Relaxed structures: Cmcm NbB(010) on P42/mnm MnF2(100)

3 cells of NbB(010) on 2 of MnF2(100), with [100] along [001]; the film is strained by +1.9% and −0.1% in the plane and −0.2% along its normal. The learned potential PET-MAD placed the film on the substrate, for up to three pairs of terminations. DFT then relaxed up to 6 Å on each side of the interface, with the rest of the substrate held and the rest of the film rigid, and the same atoms of each slab alone.

The interface (18 B, 32 F, 16 Mn and 18 Nb atoms), relaxed in r2SCAN+rVV10:
84
Lattice="3.2897 0 0 0 9.6708 0 0 0 46.08" pbc="T T F"
F 0 1.47 7.127
F 0 6.305 7.127
Mn 1.645 2.418 8.075
Mn 1.645 7.253 8.075
F 0 3.366 9.023
F 0 8.201 9.023
F 1.645 0.948 9.545
F 1.645 5.784 9.545
Mn 0 0 10.493
Mn 0 4.835 10.493
F 1.645 3.887 11.441
F 1.645 8.723 11.441
F 0 1.47 11.963
F 0 6.305 11.963
Mn 1.645 2.418 12.911
Mn 1.645 7.253 12.911
F 0 3.366 13.859
F 0 8.201 13.859
F 1.645 0.948 14.38
F 1.645 5.784 14.38
Mn 0 0 15.329
Mn 0 4.835 15.329
F 1.645 3.887 16.277
F 1.645 8.723 16.277
F 0 1.47 16.798
F 0 6.305 16.798
Mn 1.645 2.418 17.746
Mn 1.645 7.253 17.746
F 0 3.366 18.694
F 0 8.201 18.694
F 1.645 0.948 19.216
F 1.645 5.784 19.216
Mn 0 0 20.164
Mn 0 4.835 20.164
F 1.645 8.685 21.004
F 1.645 3.809 21.087
F 0.001 1.36 21.709
F 0 6.322 21.721
Mn 1.645 2.3 22.576
Mn 1.645 7.43 22.622
F 0.001 3.339 23.344
F 0 8.594 23.292
F 1.645 5.74 23.919
F 1.645 1.06 24.409
Mn 0 4.824 24.713
F 1.645 8.088 25.13
Mn 0 9.6 25.282
F 1.645 3.553 25.461
Nb 1.645 1.734 27.144
Nb 1.645 4.849 27.224
Nb 1.645 8.079 27.218
B 0 0.068 27.86
B 0 3.284 28.001
B 0 6.483 27.991
B 0 1.667 28.906
B 0 4.909 28.979
B 0 8.11 28.954
Nb 1.645 0.066 29.661
Nb 1.645 3.28 29.709
Nb 1.645 6.516 29.738
Nb 0 1.668 31.535
Nb 0 4.897 31.549
Nb 0 8.126 31.541
B 1.645 0.062 32.281
B 1.645 3.286 32.281
B 1.645 6.51 32.281
B 1.645 1.675 33.318
B 1.645 4.899 33.318
B 1.645 8.123 33.318
Nb 0 0.064 34.056
Nb 0 3.288 34.056
Nb 0 6.511 34.056
Nb 1.646 1.673 35.873
Nb 1.646 4.897 35.873
Nb 1.646 8.12 35.873
B 3.289 0.062 36.614
B 3.289 3.286 36.614
B 3.289 6.51 36.614
B 3.289 1.67 37.614
B 3.289 4.894 37.614
B 3.289 8.117 37.614
Nb 1.645 0.059 38.33
Nb 1.645 3.282 38.33
Nb 1.645 6.506 38.33

The strained slab of Cmcm NbB(010) alone (18 B and 18 Nb atoms), relaxed in r2SCAN+rVV10:
36
Lattice="3.2897 0 0 0 9.6708 0 0 0 25.6" pbc="T T F"
Nb 1.646 2.272 7.217
Nb 1.646 5.495 7.217
Nb 1.646 8.72 7.217
B 0.001 0.66 7.961
B 0.001 3.884 7.961
B 0.001 7.107 7.961
B 0.001 2.273 8.93
B 0.001 5.496 8.93
B 0.001 8.72 8.93
Nb 1.646 0.661 9.692
Nb 1.646 3.885 9.692
Nb 1.646 7.108 9.692
Nb 0.001 2.273 11.556
Nb 0.001 5.496 11.556
Nb 0.001 8.72 11.556
B 1.646 0.661 12.283
B 1.646 3.884 12.283
B 1.646 7.108 12.283
B 1.646 2.274 13.319
B 1.646 5.497 13.319
B 1.646 8.721 13.319
Nb 0.001 0.662 14.058
Nb 0.001 3.886 14.058
Nb 0.001 7.109 14.058
Nb 1.648 2.271 15.875
Nb 1.648 5.495 15.875
Nb 1.648 8.719 15.875
B 0.001 0.661 16.615
B 0.001 3.884 16.615
B 0.001 7.108 16.615
B 0.001 2.268 17.615
B 0.001 5.492 17.615
B 0.001 8.716 17.615
Nb 1.647 0.657 18.331
Nb 1.647 3.881 18.331
Nb 1.647 7.104 18.331
